Relaxed crystal structures

Ba2La2Cu2Ti2O11 (P4/mmm), relaxed in r2SCAN:
{"group": "P4/mmm", "cell": {"a": 3.923, "c": 15.931}, "sites": [["Ba", "2g", 0, 0, 0.2655], ["La", "1a", 0, 0, 0], ["La", "1b", 0, 0, 0.5], ["Cu", "2h", 0.5, 0.5, 0.3898], ["Ti", "2h", 0.5, 0.5, 0.1274], ["O", "1c", 0.5, 0.5, 0], ["O", "2h", 0.5, 0.5, 0.2427], ["O", "4i", 0, 0.5, 0.1152], ["O", "4i", 0, 0.5, 0.4005]]}

BaLa2CuO5 (P4/mbm), relaxed in r2SCAN:
{"group": "P4/mbm", "cell": {"a": 6.843, "c": 5.865}, "sites": [["Ba", "2a", 0, 0, 0], ["La", "4h", 0.1743, 0.6743, 0.5], ["Cu", "2d", 0, 0.5, 0], ["O", "2b", 0, 0, 0.5], ["O", "8k", 0.3609, 0.8609, 0.2373]]}

La2Cu2O5 (P42/m), relaxed in r2SCAN:
{"group": "P4_2/m", "cell": {"a": 6.639, "c": 5.548}, "sites": [["La", "4j", 0.268, 0.1085, 0], ["Cu", "4j", 0.3186, 0.5867, 0], ["O", "8k", 0.2154, 0.4065, 0.2577], ["O", "2e", 0, 0, 0.25]]}

LaCu2O4 (C2/c), relaxed in r2SCAN:
{"group": "I2/a", "cell": {"a": 5.847, "b": 9.741, "c": 5.913, "beta": 91.55}, "sites": [["La", "4e", 0.25, 0.6246, 0], ["Cu", "4a", 0, 0, 0], ["Cu", "4d", 0.25, 0.25, 0.25], ["O", "8f", -0.0258, 0.1756, 0.1498], ["O", "8f", 0.1143, 0.0778, -0.274]]}

La2CuTiO6 (P21/c), relaxed in r2SCAN:
{"group": "P2_1/n", "cell": {"a": 5.615, "b": 5.741, "c": 7.642, "beta": 90.38}, "sites": [["La", "4e", -0.0073, 0.5464, 0.2497], ["Cu", "2a", 0, 0, 0], ["Ti", "2d", 0, 0, 0.5], ["O", "4e", 0.0779, -0.0212, 0.2482], ["O", "4e", -0.3068, -0.2198, 0.0423], ["O", "4e", 0.2207, -0.3083, -0.0413]]}
